Al2Ge2TeSe (P2/m)

Al2Ge2TeSe was built from AlSiTe (R-3m; itself a constructed crystal) by replacing 50% of the Te by Se in an ordered pattern, then replacing Si by Ge.

How was it computed?
We optimised the atoms and lattice with plane-wave r2SCAN+rVV10 in VASP, keeping the symmetry. We then ran the hybrid HSE06 (VASP) and the hybrid r2SCAN0 (VASP) on the result. For comparison we relaxed it with rev-vdW-DF2 (VASP).

Computing times, on virtual CPUs of a shared Intel Xeon server
Method | k-points | One run
r2SCAN+rVV10 (VASP) | 7×4×2 | 3.7 min on 4 CPUs
rev-vdW-DF2 (VASP) | 7×4×2 | 2.5 min on 4 CPUs
r2SCAN (VASP) | 7×4×2 | 3.7 min on 1 CPU
r2SCAN0 (VASP) | 4×2×1 | 2 min on 6 CPUs
HSE06 (VASP) | 4×2×1 | 1.9 min on 6 CPUs
One run is the wall time to compute the 12-atom cell from scratch, at fixed geometry with those k-points, plus any analysis of its bands, orbitals and charges, which differs between methods.

The r2SCAN0 k-mesh misses a band edge, which was reached by a step of 0.18 eV along the r2SCAN+rVV10 bands. Spin-orbit coupling is left out of the properties listed below, though the crystal holds Te. r2SCAN0 is a global hybrid on r2SCAN. r2SCAN0 typically makes a semiconductor's gap 0.7 eV too wide.

What does the calculation predict?
Property | r2SCAN+rVV10 | HSE06 | rev-vdW-DF2 | r2SCAN0
Band gap (eV) | 1.16 | 1.52 | 0.76 | 2.32
Formation energy (eV/atom) | −0.450 | n/a | −0.393 | n/a
Volume per atom (Å³) | 26.25 | n/a | 26.59 | n/a
Harmonic-mean electron mass (m_e) | 0.329 | n/a | 0.087 | n/a
Harmonic-mean hole mass (m_e) | 0.34 | n/a | 0.24 | n/a

In r2SCAN+rVV10 the gap is indirect; the valence edge is mainly Ge p, Se p and Te p.

Where are the atoms?
Monoclinic, P2/m (No. 10), with a = 6.839 Å, b = 3.963 Å, c = 11.890 Å, β = 102.2°
Al 2m (0.250, 0, 0.7487), 2n (0.233, 1/2, 0.2540)
Ge 2m (0.180, 0, 0.5385), 2n (0.319, 1/2, 0.4645)
Se 2n (0.124, 1/2, 0.8373)
Te 2m (0.366, 0, 0.1418)